Relaxed surfaces of PbMgS2 (R-3m)

Miller indices refer to the conventional cell with roughly a = 3.9 Å, c = 19.9 Å. A slab's termination, or an adsorbate's site, needn't be the most stable one. Unless it was free, the lattice is the bulk crystal's, which may come from another functional.

A (10-14) slab (6 Mg, 6 Pb and 12 S atoms), relaxed in r2SCAN:
24
Lattice="3.9255 0 0 0 8.0146 0 0 0 28.7209" pbc="T T F"
Pb 1.963 2.063 7.19
S 0 4.486 7.262
S 0 7.963 7.452
Mg 1.963 6.182 7.602
S 1.963 1.962 9.93
Mg 0 0.168 10.04
Pb 0 4.15 10.008
S 1.963 6.374 10.129
S 0 0.407 12.667
Mg 1.963 2.106 13.036
Pb 1.963 6.13 12.958
S 0 3.941 13.111
S 1.963 2.151 15.61
Mg 0 3.986 15.685
Pb 0 7.977 15.762
S 1.963 5.685 16.054
S 0 7.733 18.592
Pb 1.963 1.942 18.713
Mg 1.963 5.924 18.681
S 0 4.13 18.791
Mg 0 7.924 21.119
S 1.963 6.144 21.269
S 1.963 1.606 21.459
Pb 0 4.029 21.53

A (10-11) slab (10 Mg, 10 Pb and 20 S atoms), relaxed in r2SCAN:
40
Lattice="6.9875 0 0 2.2053 7.5349 0 0 0 31.1734" pbc="T T F"
Pb 2.848 7.361 6.996
S 3.899 5.102 8.046
S 2.713 1.146 8.055
Mg 4.667 2.747 9.011
S 5.861 0.345 9.056
Mg 5.771 6.492 9.097
S 6.774 4.161 9.736
Pb 2.302 5.428 10.337
Pb 1.2 1.7 10.364
S 3.711 2.954 11.305
S 4.882 6.818 11.426
Mg 5.789 4.451 12.172
Mg 4.541 0.71 12.497
S 6.62 2.113 13.098
S 7.782 5.931 13.133
Pb 2.198 3.468 13.861
Pb 3.255 7.223 13.906
S 4.712 4.736 14.696
S 3.597 1.006 14.823
Mg 5.699 2.422 15.587
Mg 6.802 6.19 15.587
S 7.801 3.838 16.351
S 6.686 0.108 16.477
Pb 2.212 1.377 17.313
Pb 3.36 5.157 17.267
S 5.822 6.448 18.041
S 4.778 2.731 18.076
Mg 6.857 4.134 18.677
Mg 5.609 0.393 19.001
S 1.734 5.561 19.747
S 0.699 1.891 19.868
Pb 3.211 3.145 20.809
Pb 4.314 6.952 20.836
S 4.624 0.683 21.437
S 5.537 4.5 22.117
Mg 7.833 5.888 22.076
Mg 6.731 2.098 22.162
S 1.698 3.698 23.119
S 2.717 7.277 23.127
Pb 3.768 5.018 24.177

A (0001) slab (4 Mg, 4 Pb and 8 S atoms), relaxed in r2SCAN:
16
Lattice="3.9255 0 0 0 6.7991 0 0 0 27.6394" pbc="T T F"
Pb 0 0.178 7.561
S 1.963 5.82 9.04
S 0 2.234 9.146
Mg 1.963 1.24 10.466
Mg 0 4.467 10.535
S 1.963 3.459 11.886
S 0 6.748 11.923
Pb 1.963 5.681 13.73
Pb 0 2.251 13.909
S 1.963 1.184 15.717
S 0 4.473 15.753
Mg 1.963 3.466 17.104
Mg 0 6.692 17.173
S 1.963 5.698 18.494
S 0 2.112 18.6
Pb 1.963 0.955 20.078

A (10-17) slab (14 Mg, 14 Pb and 28 S atoms), relaxed in r2SCAN with the first 26 atoms held:
56
Lattice="7.851 0 0 -1.9627 10.3252 0 0 0 29.6537" pbc="T T F"
Pb 0 5.223 11.562
Pb 3.925 5.223 11.562
S 1.963 3.135 12.299
S 5.888 3.135 12.299
Mg 0 1.367 12.651
Mg 3.925 1.367 12.651
S 0 9.923 13.003
S 3.925 9.923 13.003
Pb 1.963 7.835 13.739
Pb 5.888 7.835 13.739
S 0 5.747 14.475
S 3.925 5.747 14.475
Mg 1.963 3.978 14.827
Mg 5.888 3.978 14.827
S 0 2.21 15.179
S 3.925 2.21 15.179
Pb 1.963 0.122 15.915
Pb 5.888 0.122 15.915
S 1.963 8.359 16.651
S 5.888 8.359 16.651
Mg 0 6.59 17.003
Mg 3.925 6.59 17.003
S 1.963 4.822 17.355
S 5.888 4.822 17.355
Pb 0 2.733 18.091
Pb 3.925 2.733 18.091
Pb 5.86 9.905 7.398
S 4.026 8.123 8.037
S -0.088 8.217 8.045
Mg 5.931 6.533 8.624
Mg 1.937 6.574 8.561
S 3.904 4.721 8.748
S 0.035 4.793 8.722
Pb 2.006 2.655 9.435
Pb 5.826 2.594 9.465
S -0.022 0.482 10.052
S 3.939 0.626 10.169
Mg 3.876 9.106 10.448
Mg 0.046 9.131 10.461
S 1.964 7.367 10.913
S 5.886 7.302 10.999
S 5.887 0.59 18.74
S 1.965 0.655 18.654
Mg 2.012 9.176 19.206
Mg 5.843 9.151 19.193
S 3.912 7.33 19.485
S 0.022 7.474 19.602
Pb 5.845 5.302 20.219
Pb 2.025 5.363 20.189
S -0.035 3.164 20.932
S 3.947 3.236 20.905
Mg 1.92 1.424 21.03
Mg 5.914 1.383 21.093
S -1.875 10.065 21.609
S 1.863 10.159 21.616
Pb 0.028 8.377 22.255
